Relaxed structures: amorphous SiO2/HfO2 with an oxide layer of 75% Ba and 25% In

Each slab has the added oxide between SiO2 below and HfO2 above. Learned potentials melted, quenched and relaxed it. DFT then relaxed only its middle, for up to 12 steps.

A slab (Ba6Hf24In2O105Si24), relaxed in r2SCAN:
161
Lattice="10.5 0 0 0 10.5 0 0 0 30" pbc="T T F"
O 7.074 5.351 5.495
O 8.519 3.264 5.566
O 4.987 6.878 5.655
O 9.658 9.838 5.687
O 0.181 1.954 5.835
O 0.359 4.674 5.847
O 5.812 2.971 5.934
O 2.232 6.563 5.925
O 10.15 7.222 5.858
O 7.643 7.976 5.936
O 3.707 4.437 5.97
Si 6.57 6.749 6.146
Si 7.146 3.866 6.164
Si 9.993 3.36 6.258
Si 3.713 6.039 6.318
Si 0.732 6.16 6.427
Si 9.18 8.419 6.363
Si 0.029 0.477 6.486
O 3.584 1.677 6.578
Si 4.358 3.107 6.667
O 1.559 10.446 6.695
Si 2.772 0.63 7.537
O 6.54 6.491 7.734
O 7.267 3.893 7.788
O 9.779 0.637 7.931
O 9.819 3.483 7.869
O 3.912 6.239 7.922
O 9.44 8.628 7.982
O 0.684 6.24 8.057
O 3.672 9.899 8.139
O 4.418 3.445 8.238
Si 8.556 4.02 8.743
Si 5.299 6.483 8.746
O 2.139 1.494 8.765
Si 9.726 9.904 9.007
O 8.817 5.601 9.066
Si 10.335 6.162 9.43
O 5.18 7.975 9.385
Si 4.025 9.095 9.478
Si 4.633 3.867 9.818
O 5.425 5.327 9.841
O 8.363 10.002 9.901
O 8.434 3.07 10.038
O 0.508 10.231 9.951
O 2.651 8.437 10.085
Si 1.369 1.123 10.16
O 10.086 7.582 10.21
O 3.128 4.08 10.417
O 0.726 5.276 10.466
O 4.554 10.201 10.537
O 0.435 2.363 10.627
O 5.508 2.916 10.766
Si 9.459 2.602 11.246
Si 2.092 4.932 11.339
O 2.352 0.806 11.422
Si 8.279 10.276 11.491
O 2.902 6.373 11.636
Si 2.443 7.904 11.615
O 8.978 1.168 11.815
Si 9.938 7.752 11.836
Si 3.677 10.487 11.855
O 6.801 10.257 12.147
In 6.901 3.527 12.208
O 9.111 9.104 12.225
O 0.982 8.025 12.325
O 9.048 3.606 12.415
O 9.166 6.589 12.547
O 3.31 8.998 12.498
O 1.78 4.295 12.753
O 4.485 0.749 13.009
O 6.112 5.104 13.112
Si 6.071 0.518 13.435
Ba 6.815 7.392 13.393
O 6.666 1.985 13.694
Ba 4.088 4.152 14.149
Ba 10.196 5.116 14.272
O 6.179 9.989 14.658
O 3.26 6.937 15.101
Ba 1.981 8.997 15.167
O 8.004 6.955 15.671
O 0.332 6.979 15.973
Ba 7.519 1.967 16.449
O 6.056 4.06 16.359
O 8.829 4.183 16.431
O 3.623 4.829 16.509
Si 3.76 6.456 16.546
In 5.811 9.016 16.506
O 5.361 6.972 16.609
O 0.185 9.619 16.82
Hf 7.355 5.445 16.892
Hf 9.433 7.938 16.873
O 3.924 9.622 16.924
O 7.757 9.328 17.087
Ba 0.678 4.777 17.807
O 2.885 6.73 17.943
O 5.4 2.12 18.027
Hf 4.664 3.93 18.098
O 8.9 6.36 18.17
O 2.704 3.547 18.5
O 9.305 0.848 18.552
O 2.299 0.883 18.559
O 6.033 5.417 18.613
Hf 0.617 10.233 18.717
O 5.955 10.349 18.826
Hf 3.865 9.941 18.912
O 9.711 8.664 19.045
Hf 7.86 9.823 19.095
O 2.049 8.944 19.429
O 7.633 2.893 19.646
O 4.484 8.168 19.694
O 0.534 3.135 19.947
Hf 2.61 7.083 19.938
Hf 5.938 1.811 20.001
Hf 2.502 2.317 20.027
O 7.403 8.13 20.001
Hf 5.886 6.715 20.144
Hf 9.2 6.951 20.107
Hf 9.375 2.082 20.2
O 4.481 3.19 20.169
O 0.673 6.273 20.258
O 0.448 0.56 20.606
O 4.059 0.677 20.55
O 4.075 5.842 20.622
O 7.695 0.567 20.673
O 7.697 5.746 20.675
O 2.375 1.806 22.245
O 5.88 1.803 22.244
O 9.377 1.806 22.248
O 2.374 7.057 22.247
O 5.879 7.053 22.242
O 9.38 7.054 22.242
O 2.378 4.527 22.441
O 5.878 4.526 22.435
O 9.379 4.526 22.444
O 2.377 9.778 22.444
O 5.879 9.775 22.438
O 9.377 9.777 22.439
Hf 0.626 0.393 22.73
Hf 4.128 0.39 22.727
Hf 7.628 0.392 22.729
Hf 0.628 5.642 22.73
Hf 4.128 5.641 22.726
Hf 7.629 5.64 22.724
Hf 2.378 3.054 23.83
Hf 5.878 3.055 23.828
Hf 9.377 3.054 23.834
Hf 2.377 8.305 23.832
Hf 5.878 8.303 23.828
Hf 9.377 8.304 23.828
O 0.627 1.76 24.205
O 4.127 1.758 24.199
O 7.628 1.76 24.204
O 0.625 7.01 24.205
O 4.13 7.007 24.2
O 7.629 7.009 24.198
O 0.628 4.203 24.258
O 4.129 4.2 24.253
O 7.624 4.202 24.255
O 4.129 9.449 24.254
O 0.625 9.452 24.256
O 7.626 9.451 24.255

A slab (Ba6Hf24In2O105Si24), relaxed in r2SCAN:
161
Lattice="10.5 0 0 0 10.5 0 0 0 29" pbc="T T F"
O 1.726 0.815 5.042
O 8.563 4.352 5.096
O 4.494 1.259 5.241
O 8.873 7.211 5.175
O 9.904 9.843 5.163
O 7.326 1.817 5.366
O 9.898 2.016 5.4
O 2.766 3.223 5.423
O 5.592 3.574 5.647
Si 0.227 0.651 5.704
Si 2.967 1.622 5.734
O 6.58 5.995 5.705
Si 8.563 2.838 5.782
Si 8.208 5.837 5.752
Si 5.797 2.002 5.909
O 1.761 5.754 5.928
Si 9.53 8.482 5.991
Si 2.728 4.519 6.377
Si 5.654 4.928 6.513
O 0.451 7.987 6.545
O 4.114 5.325 6.638
Si 1.43 6.865 7.079
O 8.553 8.902 7.204
O 0.432 0.506 7.32
O 2.876 1.287 7.329
O 8.64 5.703 7.323
O 8.455 3.114 7.395
O 5.712 1.647 7.48
O 2.737 7.598 7.709
O 2.188 3.916 7.792
O 6.353 4.644 7.959
Si 7.969 4.474 8.169
Si 1.719 0.686 8.304
O 0.811 6.047 8.331
O 6.681 10.021 8.622
Si 8.082 9.222 8.702
Si 6.05 0.981 8.899
O 2.213 9.827 8.943
Si 1.588 4.823 8.993
Si 2.76 8.32 9.163
O 7.889 7.789 9.456
O 1.466 1.614 9.589
O 7.292 1.755 9.612
O 0.359 3.965 9.572
O 4.335 8.373 9.635
O 8.299 4.355 9.74
O 8.999 10.176 9.688
O 4.812 0.941 9.963
O 2.763 5.191 10.044
O 1.897 7.69 10.323
Si 0.563 2.629 10.413
Si 8.418 0.994 10.488
O 9.678 1.934 10.783
Si 7.638 7.451 11.031
Si 4.673 8.317 11.21
Si 8.131 4.491 11.356
O 7.312 5.889 11.449
Si 4.377 0.79 11.542
Si 2.901 5.859 11.546
O 6.241 8.147 11.488
O 1.167 3.226 11.794
O 7.797 0.672 11.945
O 3.809 7.175 11.955
O 8.789 7.948 11.981
Ba 0.518 8.862 12.033
O 4.317 9.714 11.956
O 2.944 1.302 12.053
O 7.38 3.278 12.101
O 9.524 4.696 12.202
O 1.358 5.919 12.172
O 3.754 4.79 12.413
O 5.409 1.634 12.485
Si 0.573 4.56 12.629
Si 7.012 1.845 12.841
In 3.112 3.046 13.122
O 1.213 4.12 14.019
Ba 7.537 7.108 14.191
O 7.251 1.654 14.385
O 0.391 8.914 14.636
O 3.362 2.993 15.133
Ba 2.662 10.12 15.087
O 6.899 4.72 15.322
O 9.659 6.168 15.267
O 9.936 3.298 15.801
Hf 1.409 3.364 15.948
Ba 3.982 6.015 15.916
O 5.822 7.802 16.06
Ba 9.1 0.793 16.234
O 1.192 1.355 16.191
Hf 0.068 7.691 16.154
Hf 8.537 4.628 16.304
Ba 5.632 2.399 16.444
O 2.206 7.996 16.444
O 8.755 8.621 16.466
O 1.5 5.253 16.695
O 8.163 6.242 17.474
Hf 7.062 8.182 17.471
O 3.22 10.489 17.543
O 7.86 3.1 17.624
O 6.721 10.152 17.824
O 2.433 3.07 17.927
O 0.802 9.711 18.145
Hf 1.531 1.128 18.235
Hf 2.784 8.683 18.306
O 3.27 6.611 18.432
O 0.073 7.099 18.441
Hf 1.306 5.521 18.628
O 10.129 1.678 18.725
O 4.93 1.717 18.964
O 10.005 4.59 18.979
O 6.527 6.971 19.069
O 4.862 4.615 19.3
O 4.642 8.77 19.328
Hf 8.663 2.853 19.406
Hf 8.658 6.221 19.369
Hf 5.774 0.067 19.48
Hf 3.602 3.08 19.653
Hf 4.797 6.501 19.799
O 8.517 8.242 19.897
In 10.428 8.966 19.85
O 2.385 1.379 20.047
O 7.45 1.245 20.05
O 7.704 4.632 20.107
O 2.304 4.652 20.118
O 1.933 8.292 20.099
O 0.731 2.977 21.669
O 5.981 2.977 21.675
O 0.729 6.479 21.67
O 5.978 6.48 21.675
O 0.728 9.977 21.67
O 5.977 9.978 21.676
O 3.26 2.978 21.869
O 8.508 2.979 21.872
O 3.257 6.478 21.869
O 8.506 6.481 21.873
O 3.256 9.979 21.869
O 8.505 9.979 21.873
Hf 2.145 1.229 22.153
Hf 7.395 1.229 22.161
Hf 2.147 4.727 22.154
Hf 7.396 4.729 22.159
Hf 2.144 8.228 22.154
Hf 7.393 8.23 22.162
Hf 4.731 2.977 23.259
Hf 9.983 2.978 23.257
Hf 4.729 6.477 23.259
Hf 9.982 6.479 23.256
Hf 4.728 9.978 23.26
Hf 9.982 9.978 23.257
O 0.777 1.229 23.625
O 6.026 1.228 23.632
O 0.777 4.726 23.624
O 6.026 4.728 23.629
O 0.777 8.229 23.627
O 6.025 8.228 23.634
O 3.584 1.229 23.682
O 8.836 1.229 23.685
O 3.585 4.728 23.683
O 8.838 4.731 23.684
O 3.584 8.228 23.681
O 8.837 8.23 23.686

A slab (Ba6Hf24In2O105Si24), relaxed in r2SCAN:
161
Lattice="10.5 0 0 0 10.5 0 0 0 29" pbc="T T F"
O 9.453 1.031 5.075
O 2.692 1.472 5.087
O 0.976 9.902 5.067
O 3.265 4.152 5.31
O 4.354 6.725 5.333
O 9.105 8.671 5.274
O 3.424 9.337 5.26
O 8.498 3.562 5.456
Si 9.963 10.041 5.586
O 0.69 3.065 5.705
O 5.934 4.643 5.745
Si 2.359 10.477 5.682
Si 2.338 2.895 5.838
O 8.193 6.123 5.8
Si 9.647 2.476 5.87
Si 4.397 5.188 5.948
Si 4.208 8.184 6.08
Si 7.524 4.675 6.185
Si 8.807 7.499 6.407
O 5.645 8.907 6.359
O 9.979 10.101 7.209
O 2.252 0.192 7.314
O 10.143 7.243 7.27
O 9.347 2.107 7.433
O 2.799 2.696 7.394
O 3.351 7.867 7.433
O 3.961 5.355 7.516
O 7.769 8.031 7.514
Si 6.704 9.219 7.544
O 7.481 0.161 7.56
O 7.533 4.379 7.771
Si 9.003 0.622 7.99
Si 2.952 1.328 8.259
Si 3.072 6.487 8.269
O 1.5 6.109 8.402
O 4.458 0.77 8.522
Si 10.492 6.705 8.805
O 6.034 9.277 9.034
Si 7.794 4.826 9.27
O 9.153 5.726 9.269
O 9.284 0.574 9.582
Si 5.331 0.107 9.695
O 2.446 1.815 9.699
O 6.412 5.587 9.805
O 3.815 6.456 9.762
O 4.278 3.832 9.97
O 6.287 1.329 10.139
O 7.905 3.473 10.126
O 0.152 7.585 10.115
Si 4.875 5.318 10.338
Si 2.896 3.157 10.531
O 1.708 4.215 10.785
O 4.463 10.074 10.928
Si 7.067 2.414 11.029
Si 9.58 1.143 11.075
O 0.046 2.418 11.159
Ba 8.455 7.586 11.694
O 8.178 1.541 11.794
O 4.838 5.418 11.97
O 2.811 2.607 12.09
O 6.159 3.203 12.08
Ba 2.038 6.759 12.05
O 10.153 10.484 12.059
Si 1.151 3.059 12.209
O 6.43 9.373 12.545
Si 4.816 9.71 12.492
O 7.336 5.58 12.819
Si 6.043 4.645 12.895
O 3.862 8.474 12.969
O 0.916 4.37 13.14
O 4.383 0.405 13.5
O 0.896 1.919 13.498
Si 0.017 0.561 13.594
O 10.495 6.502 14.017
O 0.972 9.875 14.16
In 7.516 9.95 14.216
O 8.706 8.307 14.34
O 9.115 0.807 14.377
O 5.651 4.24 14.402
Si 0.423 5.023 14.578
Ba 3.507 2.602 14.702
In 3.12 9.551 14.7
O 2.083 7.83 15.203
O 9.709 4.242 15.306
Hf 0.04 8.301 15.282
Ba 7.828 6.036 15.363
O 1.812 5.041 15.479
O 6.376 10.425 15.779
Ba 7.38 2.373 15.97
O 3.619 0.328 16.223
O 10.205 9.715 16.624
O 10.489 6.875 16.738
Hf 2.444 6.583 16.763
O 4.181 8.028 17.009
Hf 5.112 10.136 17.348
O 3.93 5.473 17.592
Ba 0.065 3.395 17.767
O 6.756 5.589 17.769
O 6.101 1.26 18.04
O 6.437 8.606 18.128
O 1.463 1.302 18.168
O 1.664 8.302 18.174
O 8.1 3.231 18.338
O 1.541 5.426 18.284
Hf 5.268 6.842 18.258
Hf 0.172 10.24 18.432
Hf 0.093 6.887 18.782
O 9.118 0.819 18.921
O 9.474 8.541 19.187
O 3.847 10.258 19.191
O 3.802 3.175 19.302
O 9.394 5.449 19.301
Hf 7.367 1.641 19.508
Hf 7.552 4.867 19.471
Hf 2.693 1.584 19.699
Hf 2.863 4.87 19.704
O 3.938 6.872 19.802
Hf 2.792 8.605 19.814
Hf 7.592 8.619 19.765
O 6.691 6.807 20.117
O 1.468 3.325 20.209
O 1.393 10.187 20.231
O 6.542 3.324 20.308
O 1.367 6.928 20.33
O 6.722 10.3 20.276
O 2.584 1.554 21.878
O 7.835 1.554 21.879
O 2.584 5.048 21.876
O 7.833 5.05 21.881
O 2.582 8.553 21.873
O 7.831 8.552 21.878
O 5.306 1.549 22.067
O 0.056 1.557 22.074
O 5.305 5.046 22.072
O 0.054 5.052 22.072
O 5.304 8.548 22.07
O 0.054 8.553 22.074
Hf 1.173 3.305 22.362
Hf 6.423 3.298 22.36
Hf 1.168 6.802 22.357
Hf 6.419 6.798 22.361
Hf 1.17 10.304 22.36
Hf 6.421 10.3 22.36
Hf 3.838 1.548 23.461
Hf 9.086 1.553 23.465
Hf 3.835 5.046 23.461
Hf 9.086 5.051 23.465
Hf 3.833 8.547 23.459
Hf 9.083 8.551 23.464
O 2.543 3.302 23.837
O 7.792 3.302 23.837
O 2.538 6.803 23.829
O 7.788 6.805 23.836
O 2.54 10.299 23.833
O 7.789 10.302 23.836
O 4.985 3.295 23.886
O 10.235 3.304 23.89
O 4.979 6.796 23.885
O 10.231 6.801 23.886
O 4.982 10.298 23.883
O 10.231 10.303 23.885

A slab (Ba6Hf24In2O105Si24), relaxed in r2SCAN:
161
Lattice="10.5 0 0 0 10.5 0 0 0 29" pbc="T T F"
O 9.097 1.572 5.069
O 8.231 4.339 5.157
O 7.171 6.848 5.159
O 8.261 9.441 5.214
O 0.413 10.182 5.458
Si 9.341 0.075 5.72
O 5.529 4.785 5.829
Si 7.1 5.345 5.839
Si 7.196 8.347 5.846
O 3.192 10.084 5.81
Si 8.939 3.014 5.86
O 5.653 8.899 5.864
O 5.599 0.946 6.043
O 2.897 3.779 6.282
O 10.487 3.394 6.371
Si 4.717 10.113 6.429
Si 1.708 10.411 6.441
O 1.726 1.472 6.88
O 7.702 2.66 6.884
Si 1.526 3.075 6.945
Si 4.393 4.19 6.887
Si 6.295 1.896 7.181
O 9.164 0.213 7.337
O 7.541 5.536 7.399
O 7.702 8.119 7.376
O 5.116 2.912 7.583
O 1.435 9.415 7.698
O 4.487 10.1 8.039
O 4.138 5.215 8.12
Si 7.386 6.855 8.342
O 6.744 0.899 8.373
O 1.603 3.578 8.478
Si 8.28 0.438 8.658
O 5.848 6.997 8.841
Si 1.626 9.025 9.28
O 8.873 1.748 9.474
O 8.48 6.726 9.513
O 1.066 7.547 9.65
O 8.343 9.664 9.62
Si 4.194 10.145 9.588
Si 4.093 4.995 9.72
O 3.21 8.847 9.77
Si 2.187 3.463 9.947
O 3.813 3.4 10.021
O 3.345 0.891 10.14
O 7.944 4.227 10.053
O 1.05 10.295 10.117
O 2.359 5.201 10.161
O 10.395 5.245 10.304
Si 8.803 5.524 10.524
O 5.537 10.062 10.482
Si 8.138 2.69 10.557
Si 1.106 6.257 10.605
O 6.619 2.146 10.902
O 1.462 2.402 10.898
O 4.919 5.575 10.912
In 5.557 7.567 10.897
Si 1.949 0.813 11.02
Si 8.397 9.238 11.239
Si 6.274 0.653 11.54
O 7.327 8.097 11.589
O 9.833 8.911 11.757
O 7.708 0.089 11.948
O 9.016 2.841 11.881
O 8.618 5.877 12.076
O 1.342 6.438 12.177
O 2.153 0.359 12.539
O 4.393 8.148 12.567
O 5.196 0.943 12.671
Ba 5.233 3.638 12.992
O 0.332 4.144 13.277
Si 9.434 3.298 13.367
O 2.9 4.551 13.404
O 6.278 6.044 13.43
In 3.89 10.032 13.446
Si 1.5 5.33 13.45
Si 7.879 5.873 13.534
Ba 0.383 8.581 13.927
O 8.271 4.31 14
O 9.686 1.972 14.219
Hf 4.793 7.294 14.45
O 8.49 6.889 14.651
O 1.181 6.166 14.751
O 3.293 8.62 15.021
O 6.961 1.84 15.108
Ba 1.801 2.487 15.099
O 6.066 8.588 15.077
O 3.873 0.792 15.162
O 8.673 9.935 15.604
O 4.884 5.836 15.819
Hf 8.722 1.394 16.005
Hf 7.786 8.267 16.042
O 0.917 10.018 15.988
Hf 5.582 1.157 16.33
O 10.086 2.834 16.569
Ba 10.037 5.41 16.618
Hf 2.847 9.981 16.645
O 4.783 2.829 16.976
O 9.542 7.872 17.2
Hf 5.404 4.667 17.284
O 7.231 1.071 17.601
O 2.137 1.248 17.55
O 7.302 4.514 17.649
O 4.659 10.245 17.563
O 1.525 4.149 17.777
O 6.997 7.845 17.817
Hf 0.129 9.386 17.787
O 9.776 0.741 17.924
O 2.049 8.949 18.193
Hf 0.605 2.382 18.307
O 4.301 5.191 18.807
O 9.284 5.923 19.17
Ba 4.588 7.935 19.292
Hf 8.162 0.796 19.433
O 9.37 2.771 19.414
Hf 8.284 7.621 19.384
Ba 4.331 1.49 19.504
Hf 8.064 4.34 19.531
Hf 2.482 4.67 19.466
O 9.39 9.39 19.488
O 6.826 2.601 19.984
O 1.78 2.769 19.983
O 1.662 6.247 20.011
O 6.868 6.206 20.036
O 6.794 9.85 19.99
O 2.91 0.94 21.622
O 8.162 0.948 21.629
O 2.912 4.444 21.623
O 8.162 4.438 21.629
O 2.911 7.942 21.627
O 8.161 7.942 21.628
O 0.383 0.942 21.817
O 5.634 0.944 21.818
O 0.384 4.444 21.82
O 5.634 4.442 21.821
O 0.383 7.943 21.821
O 5.635 7.942 21.822
Hf 1.498 2.693 22.104
Hf 6.751 2.693 22.114
Hf 1.499 6.194 22.11
Hf 6.748 6.191 22.111
Hf 1.499 9.693 22.108
Hf 6.749 9.694 22.109
Hf 4.162 0.941 23.207
Hf 9.414 0.942 23.212
Hf 4.162 4.44 23.21
Hf 9.414 4.441 23.213
Hf 4.163 7.941 23.211
Hf 9.413 7.942 23.212
O 0.062 2.691 23.633
O 2.868 2.693 23.577
O 5.309 2.69 23.636
O 8.119 2.696 23.591
O 0.06 6.192 23.635
O 2.868 6.193 23.584
O 5.31 6.191 23.636
O 8.119 6.194 23.584
O 0.06 9.693 23.636
O 2.868 9.697 23.582
O 5.309 9.692 23.633
O 8.119 9.696 23.582

A slab (Ba6Hf24In2O105Si24), relaxed in r2SCAN:
161
Lattice="10.5 0 0 0 10.5 0 0 0 30" pbc="T T F"
O 8.393 4.509 5.371
O 8.244 7.063 5.361
O 7.973 9.884 5.445
O 0.347 5.81 5.582
O 7.394 2.097 5.713
O 5.726 4.216 5.846
O 3.001 4.612 5.875
Si 9.213 5.822 5.897
O 9.852 1.128 6.049
Si 7.237 3.66 6.149
Si 8.248 0.815 6.221
Si 8.273 8.459 6.202
O 0.649 3.451 6.293
Si 1.443 4.853 6.385
O 4.195 2.248 6.482
Si 4.308 3.884 6.569
O 9.821 8.393 6.639
Si 0.405 1.994 6.929
O 1.873 1.411 7.18
O 1.326 9.439 7.449
O 9.158 5.789 7.524
Si 3.43 1.327 7.57
O 7.431 8.527 7.618
O 3.8 10.243 7.674
O 7.784 0.582 7.775
O 7.485 3.846 7.762
O 1.698 5.361 7.916
Si 0.031 8.687 8.042
O 4.382 4.26 8.173
O 3.086 7.684 8.236
O 10.147 2.132 8.325
Si 2.68 9.255 8.297
Si 8.338 4.94 8.62
Si 7.905 9.722 8.656
Si 1.965 6.646 8.855
O 0.535 7.417 8.912
O 3.798 1.893 9.042
O 9.495 9.501 8.986
Si 3.933 3.423 9.541
O 7.396 5.889 9.543
O 9.263 4.119 9.697
Si 9.695 2.545 9.785
O 2.375 9.605 9.84
O 7.168 9.811 10.066
O 2.498 3.665 10.272
O 2.461 6.357 10.332
O 8.557 1.61 10.411
O 4.956 3.634 10.78
O 0.348 2.335 10.943
O 5.949 7.738 10.888
O 4.727 10.118 10.948
Si 7.064 6.549 11.023
Si 3.133 10.289 11.09
O 2.638 1.274 11.19
Si 6.097 9.317 11.184
Si 1.88 2.714 11.495
In 9.566 0.452 11.781
Si 2.102 5.859 11.82
O 6.277 5.428 11.931
O 8.359 6.889 11.855
O 0.936 4.792 11.983
Si 4.954 4.528 12.155
O 0.029 9.23 12.265
O 3.575 5.356 12.418
O 2.693 9.536 12.456
Ba 8.783 4.179 12.551
O 6.685 9.636 12.675
O 1.684 7.135 12.779
Si 1.393 8.732 13.028
O 2.131 2.722 13.064
O 9.26 1.653 13.324
O 5.306 3.72 13.499
O 5.695 1.258 13.965
Ba 8.847 7.989 14.143
Si 6.153 10.192 14.203
O 1.3 8.985 14.604
Ba 2.829 0.836 14.735
Si 5.73 2.717 14.716
Ba 1.192 4.487 14.653
O 8.952 5.589 14.725
O 4.926 9.364 14.771
O 7.541 10.185 15.06
O 7.254 3.051 15.214
In 8.831 1.355 15.289
O 9.776 3.208 15.83
O 4.685 2.713 15.906
Ba 3.157 7.53 15.969
Hf 8.278 4.638 16.23
O 2.094 2.82 16.432
O 1.129 6.072 16.496
O 10.325 0.89 16.599
O 6.593 5.645 16.66
Hf 0.37 2.642 17.572
O 4.363 0.592 17.741
Hf 3.651 2.515 17.706
O 9.531 4.483 17.923
O 4.458 7.899 18.14
Ba 0.351 9.566 18.127
O 4.325 4.545 18.243
O 9.61 7.357 18.238
O 1.862 1.342 18.442
Hf 0.651 6.031 18.371
Hf 5.767 6.195 18.407
O 1.975 7.568 18.494
O 7.175 0.229 18.558
Hf 5.529 9.644 18.569
O 1.615 4.203 18.788
O 6.871 7.982 18.801
O 9.443 2.152 19.103
O 7.417 5.511 19.312
Hf 8.654 4.047 19.834
O 3.763 2.571 19.864
Hf 8.474 7.343 19.876
Hf 8.093 1.021 20.026
Hf 3.221 4.618 20.017
O 7.134 2.738 20.146
Hf 3.216 7.939 20.057
O 4.641 6.174 20.229
O 9.263 9.716 20.232
Hf 2.418 1.076 20.349
O 9.865 5.728 20.347
O 4.817 9.5 20.39
O 1.927 9.58 20.4
O 2.035 6.299 20.745
O 0.98 2.222 20.793
O 7.175 6.926 21.481
O 9.529 7.816 21.716
O 8.994 3.713 21.834
O 3.838 4.23 21.966
Hf 10.263 9.76 22.04
O 6.469 0.849 22.075
O 3.855 0.851 22.126
O 9.176 0.953 22.104
O 6.366 4.296 22.085
O 3.905 7.7 22.09
O 1.084 4.323 22.309
Hf 0.414 6.319 22.292
Hf 5.345 2.577 22.462
Hf 5.451 6.11 22.492
O 1.156 0.664 22.634
Hf 0.013 2.521 22.569
O 1.177 8.268 22.839
Hf 5.252 9.79 22.805
Hf 8.027 7.532 23.163
O 6.051 8.058 23.294
Hf 7.938 4.224 23.487
O 9.33 5.956 23.499
Hf 7.806 0.91 23.64
Hf 2.632 4.326 23.611
O 8.766 9.431 23.602
Hf 2.872 7.673 23.748
Hf 2.731 1.046 23.773
O 3.978 2.647 24.002
O 6.699 2.662 23.97
O 4.057 5.938 24.011
O 6.9 5.898 23.989
O 9.174 2.58 24.122
O 1.602 6.081 24.053
O 1.501 2.656 24.174
O 3.433 9.627 24.197
O 6.189 10.467 24.38

A slab (Ba6Hf24In2O105Si24), relaxed in r2SCAN:
161
Lattice="10.5 0 0 0 10.5 0 0 0 29" pbc="T T F"
O 4.413 2.258 5.054
O 3.94 5.146 5.105
O 2.058 3.404 5.243
O 4.41 7.723 5.359
O 5.436 10.142 5.446
O 2.868 0.084 5.515
O 1.858 6.798 5.514
Si 3.628 3.621 5.588
O 9.622 7.086 5.563
O 7.02 7.79 5.72
Si 4.308 0.776 5.803
O 0.536 1.276 5.752
Si 3.434 6.524 5.841
O 0.703 9.109 5.933
Si 5.616 8.594 6.01
O 10.113 3.799 6.084
Si 0.883 2.815 6.173
O 7.891 5.193 6.193
Si 0.564 7.515 6.191
Si 8.194 6.815 6.314
Si 1.424 10.497 6.252
O 8.135 2.381 6.905
Si 8.693 3.921 6.857
O 3.928 3.719 7.177
O 4.317 1.161 7.395
O 3.536 6.479 7.45
O 5.439 8.671 7.626
O 1.507 2.741 7.689
O 0.491 7.145 7.787
O 1.609 0.13 7.874
O 6.822 0.281 7.923
O 8.406 7.182 7.895
Si 4.563 2.6 8.132
Si 7.302 1.797 8.189
O 6.127 2.892 8.23
O 8.848 4.271 8.418
Si 1.221 1.483 8.676
Si 9.74 7.282 8.833
Si 6.03 9.64 8.777
Si 3.553 6.463 9.034
O 10.317 1.788 9.33
O 9.765 8.756 9.434
O 5.13 6.485 9.49
O 2.653 7.661 9.629
O 4.797 10.382 9.597
O 4.15 2.898 9.678
O 2.901 5.133 9.696
O 7.901 1.788 9.759
O 2.324 1.238 9.866
Si 8.843 4.732 9.923
O 6.889 8.895 9.919
O 9.722 6.136 9.985
O 7.333 5.093 10.401
Si 3.567 0.422 10.567
Si 9.335 1.816 10.689
Si 3.622 4.067 10.673
Si 5.964 5.886 10.737
O 9.608 3.665 10.82
Si 9.874 9.147 10.999
O 9.932 0.217 11.126
Si 2.317 8.106 11.16
O 2.902 9.584 11.241
O 4.971 4.747 11.396
O 0.697 8.317 11.511
Si 7.01 8.609 11.534
O 4.07 1.185 11.85
O 2.567 3.745 11.832
O 6.331 7.089 11.774
O 8.638 8.418 11.797
O 8.861 1.965 12.297
O 2.777 7.081 12.278
Ba 6.251 2.122 12.372
Ba 0.533 5.609 12.406
O 6.446 9.685 12.535
Si 2.599 3.371 13.491
O 1.6 2.103 13.623
Ba 2.734 10.264 13.804
O 4.154 3.155 13.868
In 10.066 1.826 13.978
O 1.97 4.695 14.18
Ba 4.361 6.156 14.361
O 6.867 1.94 14.953
Ba 7.137 9.675 15.015
O 10.045 0.152 15.133
O 9.531 3.44 15.142
O 4.555 8.568 15.216
O 4.097 0.78 15.822
In 4.904 2.644 15.805
O 7.033 4.785 16.045
Hf 7.96 3.034 16.262
O 4.174 4.514 16.333
O 1.918 9.378 16.268
Hf 3.902 9.575 16.75
Ba 0.435 5.143 16.853
Hf 0.354 10.38 17.017
O 1.591 1.375 17.462
O 6.185 2.056 17.536
O 8.948 6.856 17.547
O 8.894 9.553 17.544
O 8.987 1.609 17.575
O 5.583 6.904 17.65
O 5.902 9.673 17.564
O 2.409 6.516 17.71
Hf 7.313 5.709 17.857
O 8.536 4.096 18.085
Hf 4.091 5.422 18.098
Hf 7.439 0.251 18.269
O 0.584 9.062 18.677
O 3.709 8.991 18.758
O 0.608 3.68 18.923
O 3.518 3.654 18.859
O 5.893 4.561 18.869
Hf 9.206 8.066 19.132
Hf 2.045 2.241 19.175
Hf 2.06 7.772 19.242
Hf 5.402 2.696 19.31
Hf 9.41 2.717 19.297
Hf 5.622 8.189 19.254
O 7.397 9.312 19.643
O 3.898 1.353 19.745
O 7.37 6.785 19.68
O 0.28 1.29 19.807
O 7.357 1.671 19.769
O 3.961 6.699 19.808
O 0.296 6.787 19.758
O 2.109 2.65 21.393
O 5.61 2.647 21.391
O 9.111 2.647 21.391
O 2.109 7.9 21.401
O 5.609 7.898 21.396
O 9.114 7.897 21.399
O 2.112 0.122 21.59
O 5.612 0.121 21.588
O 9.116 0.12 21.591
O 2.112 5.374 21.593
O 5.61 5.373 21.592
O 9.113 5.372 21.591
Hf 0.363 1.237 21.878
Hf 3.862 1.237 21.876
Hf 7.364 1.235 21.875
Hf 0.362 6.488 21.885
Hf 3.861 6.488 21.884
Hf 7.363 6.486 21.882
Hf 2.111 3.9 22.979
Hf 5.611 3.898 22.977
Hf 9.112 3.898 22.977
Hf 2.112 9.153 22.983
Hf 5.612 9.151 22.98
Hf 9.114 9.15 22.982
O 0.359 2.605 23.35
O 3.864 2.606 23.347
O 7.362 2.606 23.345
O 0.362 5.045 23.407
O 3.86 5.046 23.407
O 7.362 5.046 23.405
O 0.36 7.855 23.359
O 3.867 7.857 23.356
O 7.359 7.858 23.35
O 0.364 10.297 23.406
O 3.861 10.299 23.403
O 7.364 10.299 23.402
